Relaxed structures from a DFT study of the reaction NMe2* → NMe* + CH3* (ligand's decomposition on a metal; following HNMe2 → NMe2* + H) on bare Ru(0001)

They can include metastable forms and reference structures, such as a clean host or a free molecule. Learned potentials proposed many of the starting structures, and made any amorphous part.

A slab (C2H6NRu64), relaxed in r2SCAN+rVV10 with the first 32 atoms held:
73
Lattice="10.788 0 0 -5.394 9.3427 0 0 0 22.5" pbc="T T F"
Ru 0 1.557 6
Ru 2.697 1.557 6
Ru 5.394 1.557 6
Ru 8.091 1.557 6
Ru -1.348 3.893 6
Ru 1.348 3.893 6
Ru 4.045 3.893 6
Ru 6.743 3.893 6
Ru -2.697 6.228 6
Ru 0 6.228 6
Ru 2.697 6.228 6
Ru 5.394 6.228 6
Ru -4.045 8.564 6
Ru -1.348 8.564 6
Ru 1.348 8.564 6
Ru 4.045 8.564 6
Ru 1.348 0.779 8.126
Ru 4.045 0.779 8.126
Ru 6.743 0.779 8.126
Ru 9.44 0.779 8.126
Ru 0 3.114 8.126
Ru 2.697 3.114 8.126
Ru 5.394 3.114 8.126
Ru 8.091 3.114 8.126
Ru -1.348 5.45 8.126
Ru 1.348 5.45 8.126
Ru 4.045 5.45 8.126
Ru 6.743 5.45 8.126
Ru -2.697 7.786 8.126
Ru 0 7.786 8.126
Ru 2.697 7.786 8.126
Ru 5.394 7.786 8.126
Ru 5.392 1.557 10.249
Ru 8.088 1.556 10.249
Ru 1.345 3.882 10.208
Ru 6.74 3.897 10.248
Ru -2.706 6.237 10.246
Ru 5.399 6.237 10.246
Ru 1.346 8.577 10.241
Ru -0.009 1.57 10.264
Ru 2.701 1.568 10.264
Ru -1.339 3.894 10.262
Ru 4.032 3.894 10.261
Ru 0.007 6.219 10.269
Ru 2.685 6.22 10.269
Ru -4.048 8.549 10.255
Ru -1.359 8.569 10.254
Ru 4.05 8.569 10.254
Ru 1.344 0.731 12.295
Ru 4.025 0.813 12.305
Ru 6.739 0.827 12.295
Ru 9.452 0.813 12.305
Ru 5.368 3.116 12.304
Ru 8.109 3.115 12.303
Ru 6.74 5.447 12.302
Ru -1.421 5.462 12.299
Ru 4.111 5.463 12.297
Ru -2.703 7.79 12.301
Ru -0.003 7.773 12.317
Ru 2.692 7.775 12.318
Ru 5.395 7.79 12.3
Ru -0.067 3.08 12.377
Ru 2.76 3.078 12.378
Ru 1.344 5.542 12.428
N 1.345 3.855 13.556
C 1.349 7.024 14.057
H 0.455 7.684 14.292
H 2.246 7.685 14.288
H 1.353 6.304 14.877
C 1.347 3.748 15.008
H 1.347 2.696 15.303
H 0.454 4.226 15.422
H 2.243 4.225 15.42

A slab (C2H6NRu64), relaxed in r2SCAN+rVV10 with the first 32 atoms held:
73
Lattice="10.788 0 0 -5.394 9.3427 0 0 0 22.5" pbc="T T F"
Ru 0 1.557 6
Ru 2.697 1.557 6
Ru 5.394 1.557 6
Ru 8.091 1.557 6
Ru -1.348 3.893 6
Ru 1.348 3.893 6
Ru 4.045 3.893 6
Ru 6.743 3.893 6
Ru -2.697 6.228 6
Ru 0 6.228 6
Ru 2.697 6.228 6
Ru 5.394 6.228 6
Ru -4.045 8.564 6
Ru -1.348 8.564 6
Ru 1.348 8.564 6
Ru 4.045 8.564 6
Ru 1.348 0.779 8.126
Ru 4.045 0.779 8.126
Ru 6.743 0.779 8.126
Ru 9.44 0.779 8.126
Ru 0 3.114 8.126
Ru 2.697 3.114 8.126
Ru 5.394 3.114 8.126
Ru 8.091 3.114 8.126
Ru -1.348 5.45 8.126
Ru 1.348 5.45 8.126
Ru 4.045 5.45 8.126
Ru 6.743 5.45 8.126
Ru -2.697 7.786 8.126
Ru 0 7.786 8.126
Ru 2.697 7.786 8.126
Ru 5.394 7.786 8.126
Ru 5.4 1.553 10.242
Ru 8.086 1.559 10.249
Ru 1.335 3.901 10.207
Ru 5.402 6.233 10.246
Ru -4.046 8.555 10.246
Ru 1.345 8.568 10.249
Ru 4.044 8.565 10.25
Ru 0.003 1.569 10.263
Ru 2.69 1.572 10.27
Ru -1.345 3.884 10.265
Ru 4.03 3.891 10.269
Ru 6.746 3.9 10.253
Ru -2.714 6.239 10.255
Ru 0.01 6.231 10.265
Ru 2.688 6.22 10.262
Ru -1.353 8.558 10.253
Ru 1.318 0.716 12.298
Ru 4.028 0.788 12.32
Ru 6.778 0.758 12.294
Ru 9.445 0.8 12.304
Ru 5.377 3.124 12.318
Ru 8.124 3.115 12.304
Ru -1.394 5.476 12.296
Ru 4.085 5.507 12.298
Ru 6.744 5.453 12.3
Ru -2.699 7.782 12.3
Ru 0.016 7.757 12.306
Ru 2.68 7.77 12.304
Ru 5.386 7.79 12.301
Ru -0.07 3.078 12.378
Ru 2.771 3.071 12.427
Ru 1.344 5.528 12.378
N 1.312 3.913 13.554
C 4.059 2.327 14.054
H 4.18 1.221 14.289
H 5.08 2.77 14.289
H 3.434 2.691 14.872
C 1.22 3.966 15.007
H 0.302 4.478 15.302
H 1.202 2.952 15.419
H 2.073 4.515 15.418

A slab (C2H6NRu64), relaxed in r2SCAN+rVV10 with the first 32 atoms held:
73
Lattice="10.788 0 0 -5.394 9.3427 0 0 0 22.5" pbc="T T F"
Ru 0 1.557 6
Ru 2.697 1.557 6
Ru 5.394 1.557 6
Ru 8.091 1.557 6
Ru -1.348 3.893 6
Ru 1.348 3.893 6
Ru 4.045 3.893 6
Ru 6.743 3.893 6
Ru -2.697 6.228 6
Ru 0 6.228 6
Ru 2.697 6.228 6
Ru 5.394 6.228 6
Ru -4.045 8.564 6
Ru -1.348 8.564 6
Ru 1.348 8.564 6
Ru 4.045 8.564 6
Ru 1.348 0.779 8.126
Ru 4.045 0.779 8.126
Ru 6.743 0.779 8.126
Ru 9.44 0.779 8.126
Ru 0 3.114 8.126
Ru 2.697 3.114 8.126
Ru 5.394 3.114 8.126
Ru 8.091 3.114 8.126
Ru -1.348 5.45 8.126
Ru 1.348 5.45 8.126
Ru 4.045 5.45 8.126
Ru 6.743 5.45 8.126
Ru -2.697 7.786 8.126
Ru 0 7.786 8.126
Ru 2.697 7.786 8.126
Ru 5.394 7.786 8.126
Ru 1.349 3.9 10.22
Ru 6.737 3.898 10.249
Ru -2.716 6.237 10.248
Ru 5.406 6.234 10.249
Ru -4.04 8.559 10.242
Ru 1.338 8.569 10.246
Ru -0.005 1.563 10.263
Ru 2.69 1.571 10.267
Ru 5.392 1.561 10.256
Ru 8.088 1.552 10.252
Ru -1.343 3.889 10.259
Ru 4.039 3.878 10.258
Ru 0.008 6.23 10.256
Ru 2.68 6.223 10.262
Ru -1.35 8.559 10.254
Ru 4.043 8.569 10.25
Ru 1.344 0.732 12.295
Ru 4.025 0.8 12.307
Ru 6.733 0.789 12.299
Ru 9.444 0.831 12.303
Ru 5.374 3.106 12.305
Ru 8.11 3.117 12.303
Ru 6.77 5.42 12.299
Ru -1.397 5.48 12.295
Ru 4.081 5.489 12.314
Ru -2.679 7.793 12.3
Ru 0.002 7.76 12.303
Ru 2.701 7.758 12.333
Ru 5.366 7.787 12.329
Ru -0.074 3.069 12.38
Ru 2.764 3.07 12.383
Ru 1.317 5.507 12.374
N 1.338 3.88 13.543
C 4.065 7.013 14.023
H 4.087 5.976 14.435
H 3.163 7.503 14.457
H 4.946 7.533 14.466
C 1.332 3.878 15
H 1.356 2.85 15.371
H 0.431 4.373 15.371
H 2.211 4.408 15.378

A slab (C2H6NRu64), relaxed in r2SCAN+rVV10 with the first 32 atoms held:
73
Lattice="10.788 0 0 -5.394 9.3427 0 0 0 22.5" pbc="T T F"
Ru 0 1.557 6
Ru 2.697 1.557 6
Ru 5.394 1.557 6
Ru 8.091 1.557 6
Ru -1.348 3.893 6
Ru 1.348 3.893 6
Ru 4.045 3.893 6
Ru 6.743 3.893 6
Ru -2.697 6.228 6
Ru 0 6.228 6
Ru 2.697 6.228 6
Ru 5.394 6.228 6
Ru -4.045 8.564 6
Ru -1.348 8.564 6
Ru 1.348 8.564 6
Ru 4.045 8.564 6
Ru 1.348 0.779 8.126
Ru 4.045 0.779 8.126
Ru 6.743 0.779 8.126
Ru 9.44 0.779 8.126
Ru 0 3.114 8.126
Ru 2.697 3.114 8.126
Ru 5.394 3.114 8.126
Ru 8.091 3.114 8.126
Ru -1.348 5.45 8.126
Ru 1.348 5.45 8.126
Ru 4.045 5.45 8.126
Ru 6.743 5.45 8.126
Ru -2.697 7.786 8.126
Ru 0 7.786 8.126
Ru 2.697 7.786 8.126
Ru 5.394 7.786 8.126
Ru 5.392 1.557 10.249
Ru 8.088 1.556 10.249
Ru 1.345 3.883 10.207
Ru 6.74 3.898 10.249
Ru -2.706 6.237 10.246
Ru 5.399 6.237 10.246
Ru 1.346 8.577 10.242
Ru -0.009 1.57 10.264
Ru 2.701 1.569 10.264
Ru -1.339 3.895 10.262
Ru 4.031 3.895 10.262
Ru 0.006 6.219 10.27
Ru 2.685 6.221 10.269
Ru -4.048 8.548 10.255
Ru -1.359 8.57 10.254
Ru 4.05 8.569 10.255
Ru 1.344 0.731 12.295
Ru 4.024 0.814 12.306
Ru 6.739 0.826 12.295
Ru 9.452 0.814 12.305
Ru 5.368 3.117 12.304
Ru 8.109 3.115 12.303
Ru 6.739 5.447 12.302
Ru -1.421 5.463 12.299
Ru 4.112 5.463 12.297
Ru -2.703 7.79 12.301
Ru -0.004 7.774 12.318
Ru 2.692 7.775 12.319
Ru 5.395 7.79 12.3
Ru -0.067 3.08 12.377
Ru 2.759 3.078 12.378
Ru 1.345 5.541 12.429
N 1.346 3.856 13.556
C 1.349 7.021 14.055
H 0.454 7.682 14.288
H 2.245 7.686 14.284
H 1.354 6.308 14.882
C 1.347 3.748 15.009
H 1.344 2.696 15.302
H 0.454 4.228 15.423
H 2.243 4.223 15.422
